Relaxed structures from a DFT study of Ta((CH3)3CN)(N(CH3)2)3(NH2) adsorbed on N-terminated ε-TaN(10-11)

They can include metastable forms and reference structures, such as a clean host or a free molecule. Learned potentials proposed many of the starting structures, and made any amorphous part.

A slab (C10H29N89Ta85), relaxed in rev-vdW-DF2 with the first 98 atoms held:
213
Lattice="14.9646 0 0 -5.2147 13.088 0 0 0 27.5" pbc="T T F"
N 11.251 1.442 6
N 1.955 3.312 6
N 7.623 5.182 6
N -1.673 7.051 6
N 3.996 8.921 6
N 9.664 10.791 6
N 0.368 12.661 6
Ta 7.607 0.112 6.553
Ta 13.276 1.981 6.553
Ta 3.98 3.851 6.553
Ta 9.648 5.721 6.553
Ta 0.352 7.59 6.553
Ta 6.02 9.46 6.553
Ta -3.276 11.33 6.553
N 3.023 0.073 6.961
Ta 1.599 1.541 6.961
N 8.692 1.943 6.961
Ta 7.267 3.411 6.961
N -0.604 3.812 6.961
Ta -2.029 5.281 6.961
N 5.064 5.682 6.961
Ta 3.64 7.15 6.961
N 10.732 7.552 6.961
Ta 9.308 9.02 6.961
N 1.436 9.422 6.961
Ta 0.012 10.89 6.961
N 7.105 11.291 6.961
Ta 5.68 12.76 6.961
Ta 4.886 1.101 7.369
Ta 10.555 2.971 7.369
Ta 1.259 4.841 7.369
Ta 6.927 6.711 7.369
Ta -2.369 8.58 7.369
Ta 3.3 10.45 7.369
Ta 8.968 12.32 7.369
N -0.182 1.239 7.922
N 5.487 3.109 7.922
N 11.155 4.979 7.922
N 1.859 6.848 7.922
N 7.527 8.718 7.922
N -1.769 10.588 7.922
N 3.9 12.457 7.922
N 6.716 0.673 8.447
N 12.385 2.542 8.447
N 3.089 4.412 8.447
N 8.757 6.282 8.447
N -0.539 8.151 8.447
N 5.129 10.021 8.447
N -4.167 11.891 8.447
Ta 8.741 1.212 9
Ta -0.555 3.081 9
Ta 5.113 4.951 9
Ta 10.782 6.821 9
Ta 1.486 8.69 9
Ta 7.154 10.56 9
Ta -2.142 12.43 9
Ta 12.029 0.772 9.408
N 4.157 1.173 9.408
Ta 2.733 2.641 9.408
N 9.826 3.043 9.408
Ta 8.401 4.511 9.408
N 0.529 4.912 9.408
Ta -0.895 6.381 9.408
N 6.198 6.782 9.408
Ta 4.773 8.251 9.408
N -3.098 8.652 9.408
Ta 10.442 10.12 9.408
N 2.57 10.521 9.408
Ta 1.146 11.99 9.408
N 8.239 12.391 9.408
Ta 0.352 0.332 9.816
Ta 6.02 2.201 9.816
Ta 11.689 4.071 9.816
Ta 2.393 5.941 9.816
Ta 8.061 7.811 9.816
Ta -1.235 9.68 9.816
Ta 4.433 11.55 9.816
N 10.248 0.469 10.369
N 0.952 2.339 10.369
N 6.62 4.209 10.369
N 12.289 6.078 10.369
N 2.993 7.948 10.369
N 8.661 9.818 10.369
N -0.635 11.688 10.369
N 7.85 1.772 10.894
N -1.446 3.642 10.894
N 4.223 5.512 10.894
N 9.891 7.382 10.894
N 0.595 9.251 10.894
N 6.263 11.121 10.894
N -3.033 12.991 10.894
Ta 4.206 0.442 11.447
Ta 9.875 2.312 11.447
Ta 0.579 4.181 11.447
Ta 6.247 6.051 11.447
Ta -3.049 7.921 11.447
Ta 2.619 9.79 11.447
Ta 8.288 11.66 11.447
Ta 13.176 1.867 11.847
Ta 9.555 5.604 11.845
Ta 0.253 7.47 11.846
N 7.334 7.873 11.847
Ta 2.299 13.085 11.85
N 14.595 0.4 11.858
N 5.276 2.272 11.856
Ta 3.871 3.744 11.868
N 10.964 4.131 11.857
N 1.672 6.002 11.86
Ta 5.918 9.343 11.854
N -1.957 9.74 11.854
Ta -3.369 11.213 11.853
N 3.712 11.613 11.858
Ta 1.493 1.441 12.278
Ta 7.146 3.298 12.274
Ta 12.821 5.17 12.261
Ta 3.523 7.045 12.271
Ta 9.198 8.912 12.262
Ta -0.096 10.776 12.262
Ta 5.568 12.647 12.265
N 11.39 1.574 12.794
N 2.09 3.436 12.825
N 7.772 5.314 12.785
N -1.533 7.183 12.786
N 4.131 9.058 12.796
N 9.803 10.925 12.793
N 0.515 12.793 12.795
N 8.971 2.837 13.336
N -0.332 4.708 13.318
N 11.013 8.442 13.331
N 1.72 10.302 13.32
N 7.385 12.179 13.333
N 3.309 0.958 13.439
N 5.351 6.565 13.356
Ta 5.406 1.56 13.909
Ta 11.038 3.471 13.932
Ta 1.735 5.331 13.933
Ta 7.433 7.218 13.908
Ta -1.875 9.079 13.932
Ta 3.801 10.943 13.93
Ta 9.445 12.822 13.925
Ta -0.756 2.922 14.245
Ta 8.583 1.036 14.273
N 0.719 1.545 14.282
N 6.441 3.418 14.334
Ta 4.988 4.826 14.342
N 12.1 5.289 14.323
Ta 10.612 6.648 14.266
N 2.791 7.164 14.31
Ta 1.301 8.513 14.266
N 8.478 9.038 14.319
Ta 6.979 10.383 14.267
N -0.806 10.881 14.319
Ta -2.33 12.201 14.251
N 4.85 12.761 14.321
Ta 11.95 0.74 14.595
Ta 8.319 4.493 14.597
Ta -0.978 6.352 14.589
Ta 4.717 8.217 14.613
Ta 10.368 10.085 14.589
Ta 1.106 11.927 14.593
Ta 2.542 2.548 14.72
N 8.856 6.327 15.148
N 6.852 0.66 15.171
N 12.463 2.567 15.157
N 3.112 4.472 15.235
N -0.451 8.174 15.152
N 5.235 10.048 15.161
N -4.087 11.915 15.153
N 4.428 2.102 15.86
H 5.27 2.645 16.094
H 4.466 1.261 16.44
H 5.686 7.278 16.364
N 5.223 5.211 16.646
H 3.86 6.841 16.587
H -0.21 2.182 16.762
H 0.344 3.901 16.825
N 1.903 2.456 16.898
H 7.29 5.674 16.931
C 4.899 6.623 16.891
H 6.886 3.919 16.988
H 1.295 0.432 17.181
C 0.526 2.886 17.202
Ta 3.444 3.99 17.329
C 6.534 4.934 17.256
H 0.283 6.34 17.346
H 1.584 7.541 17.349
H 3.036 0.687 17.404
C 2.049 1.139 17.565
H 5.944 1.904 17.784
H 4.986 6.895 17.958
C 0.899 6.978 18.002
H 0.354 2.88 18.294
N 2.484 5.159 18.285
H 6.479 4.971 18.36
H 0.238 7.698 18.51
H 1.914 1.253 18.656
C 5.522 2.061 18.784
N 4.442 3.043 18.827
C 1.673 6.112 19.003
H 5.179 1.077 19.163
H 3.265 7.595 19.225
H -0.034 4.788 19.331
H 6.358 2.378 19.436
C 0.675 5.383 19.922
C 2.583 7.013 19.861
C 4.131 3.281 20.24
H 3.31 3.994 20.341
H 1.977 7.721 20.447
H 0.1 6.112 20.513
H 1.197 4.711 20.618
H 3.184 6.41 20.557
H 3.845 2.334 20.738
H 5.017 3.673 20.778

A slab (C10H29N89Ta85), relaxed in rev-vdW-DF2 with the first 98 atoms held:
213
Lattice="14.9646 0 0 -5.2147 13.088 0 0 0 27.5" pbc="T T F"
N 11.251 1.442 6
N 1.955 3.312 6
N 7.623 5.182 6
N -1.673 7.051 6
N 3.996 8.921 6
N 9.664 10.791 6
N 0.368 12.661 6
Ta 7.607 0.112 6.553
Ta 13.276 1.981 6.553
Ta 3.98 3.851 6.553
Ta 9.648 5.721 6.553
Ta 0.352 7.59 6.553
Ta 6.02 9.46 6.553
Ta -3.276 11.33 6.553
N 3.023 0.073 6.961
Ta 1.599 1.541 6.961
N 8.692 1.943 6.961
Ta 7.267 3.411 6.961
N -0.604 3.812 6.961
Ta -2.029 5.281 6.961
N 5.064 5.682 6.961
Ta 3.64 7.15 6.961
N 10.732 7.552 6.961
Ta 9.308 9.02 6.961
N 1.436 9.422 6.961
Ta 0.012 10.89 6.961
N 7.105 11.291 6.961
Ta 5.68 12.76 6.961
Ta 4.886 1.101 7.369
Ta 10.555 2.971 7.369
Ta 1.259 4.841 7.369
Ta 6.927 6.711 7.369
Ta -2.369 8.58 7.369
Ta 3.3 10.45 7.369
Ta 8.968 12.32 7.369
N -0.182 1.239 7.922
N 5.487 3.109 7.922
N 11.155 4.979 7.922
N 1.859 6.848 7.922
N 7.527 8.718 7.922
N -1.769 10.588 7.922
N 3.9 12.457 7.922
N 6.716 0.673 8.447
N 12.385 2.542 8.447
N 3.089 4.412 8.447
N 8.757 6.282 8.447
N -0.539 8.151 8.447
N 5.129 10.021 8.447
N -4.167 11.891 8.447
Ta 8.741 1.212 9
Ta -0.555 3.081 9
Ta 5.113 4.951 9
Ta 10.782 6.821 9
Ta 1.486 8.69 9
Ta 7.154 10.56 9
Ta -2.142 12.43 9
Ta 12.029 0.772 9.408
N 4.157 1.173 9.408
Ta 2.733 2.641 9.408
N 9.826 3.043 9.408
Ta 8.401 4.511 9.408
N 0.529 4.912 9.408
Ta -0.895 6.381 9.408
N 6.198 6.782 9.408
Ta 4.773 8.251 9.408
N -3.098 8.652 9.408
Ta 10.442 10.12 9.408
N 2.57 10.521 9.408
Ta 1.146 11.99 9.408
N 8.239 12.391 9.408
Ta 0.352 0.332 9.816
Ta 6.02 2.201 9.816
Ta 11.689 4.071 9.816
Ta 2.393 5.941 9.816
Ta 8.061 7.811 9.816
Ta -1.235 9.68 9.816
Ta 4.433 11.55 9.816
N 10.248 0.469 10.369
N 0.952 2.339 10.369
N 6.62 4.209 10.369
N 12.289 6.078 10.369
N 2.993 7.948 10.369
N 8.661 9.818 10.369
N -0.635 11.688 10.369
N 7.85 1.772 10.894
N -1.446 3.642 10.894
N 4.223 5.512 10.894
N 9.891 7.382 10.894
N 0.595 9.251 10.894
N 6.263 11.121 10.894
N -3.033 12.991 10.894
Ta 4.206 0.442 11.447
Ta 9.875 2.312 11.447
Ta 0.579 4.181 11.447
Ta 6.247 6.051 11.447
Ta -3.049 7.921 11.447
Ta 2.619 9.79 11.447
Ta 8.288 11.66 11.447
Ta 3.886 3.734 11.844
Ta 9.549 5.601 11.846
N 1.665 6.003 11.847
Ta -3.37 11.215 11.85
Ta 2.292 13.085 11.847
N 14.573 0.401 11.857
Ta 13.168 1.873 11.867
N 5.295 2.261 11.857
N 10.967 4.134 11.855
Ta 0.25 7.473 11.854
N 7.34 7.869 11.855
Ta 5.928 9.343 11.853
N -1.956 9.743 11.858
N 3.712 11.619 11.859
Ta 1.476 1.428 12.274
Ta 7.152 3.3 12.26
Ta 12.819 5.174 12.271
Ta 3.53 7.042 12.262
Ta 9.2 8.905 12.263
Ta -0.1 10.778 12.265
Ta 5.575 12.659 12.28
N 11.387 1.567 12.822
N 2.103 3.444 12.785
N 7.763 5.314 12.787
N -1.535 7.188 12.796
N 4.135 9.055 12.793
N 9.81 10.923 12.797
N 0.507 12.792 12.794
N 3.301 0.969 13.336
N 8.964 2.838 13.316
N 5.345 6.572 13.331
N 11.016 8.431 13.321
N 1.717 10.309 13.333
N -0.32 4.689 13.357
N 7.39 12.179 13.446
Ta 5.368 1.601 13.932
Ta 11.031 3.462 13.924
Ta 1.763 5.348 13.908
Ta 7.422 7.207 13.936
Ta -1.866 9.075 13.93
Ta 3.778 10.954 13.925
Ta 9.486 12.778 13.916
Ta 8.536 1.052 14.241
Ta 6.967 10.331 14.249
N 0.772 1.544 14.331
Ta -0.689 2.949 14.342
N 6.432 3.418 14.323
Ta 4.943 4.777 14.264
N 12.09 5.3 14.309
Ta 10.596 6.643 14.269
N 2.81 7.169 14.319
Ta 1.311 8.513 14.268
N 8.491 9.009 14.321
N -0.818 10.891 14.321
Ta -2.3 12.253 14.271
N 4.8 12.77 14.287
Ta 2.646 2.622 14.599
Ta 8.319 4.479 14.587
Ta -0.95 6.349 14.609
Ta 4.701 8.215 14.588
Ta 10.404 10.056 14.594
Ta 1.068 11.958 14.595
Ta 11.835 0.7 14.725
N 3.188 4.46 15.144
N 5.21 10.044 15.15
N 6.795 0.697 15.158
N 12.402 2.618 15.239
N 8.847 6.296 15.165
N -0.433 8.178 15.162
N -4.028 11.877 15.169
N 13.724 0.213 15.864
H 14.565 0.722 16.174
H 0.023 5.337 16.38
H 8.494 12.464 16.453
N -0.418 3.266 16.647
H -1.786 4.897 16.567
H 9.052 0.585 16.841
H 9.766 2.228 16.836
H 1.667 3.705 16.821
H 10.913 4.297 16.833
N 11.186 0.638 16.896
C -0.757 4.674 16.901
H 1.219 1.959 17.021
H 5.159 11.765 17.075
C 9.874 1.215 17.242
C 0.909 3.001 17.223
H 6.916 11.837 17.298
Ta 12.823 2.041 17.389
C 5.978 12.373 17.493
C 10.973 4.381 17.93
H -0.692 4.943 17.972
H -4.514 12.483 18.014
H 11.328 5.4 18.179
H 9.742 1.249 18.341
H 0.899 3.126 18.319
H 9.946 4.287 18.331
H 8.989 11.517 18.378
N 11.853 3.366 18.503
H 5.854 12.444 18.588
N 13.663 1.124 18.696
C 9.78 12.145 18.82
H 10.365 11.506 19.5
C 14.387 0.246 19.587
H 1.326 1.326 19.561
C 11.876 3.486 19.956
H 7.383 12.237 20.196
C 0.555 1.025 20.282
H 12.21 4.498 20.257
H 12.554 2.741 20.385
H 10.863 3.34 20.377
C 8.201 12.804 20.66
H 0.158 1.929 20.769
H 1.034 0.399 21.05
H 12.978 0.548 21.232
H 8.728 12.14 21.362
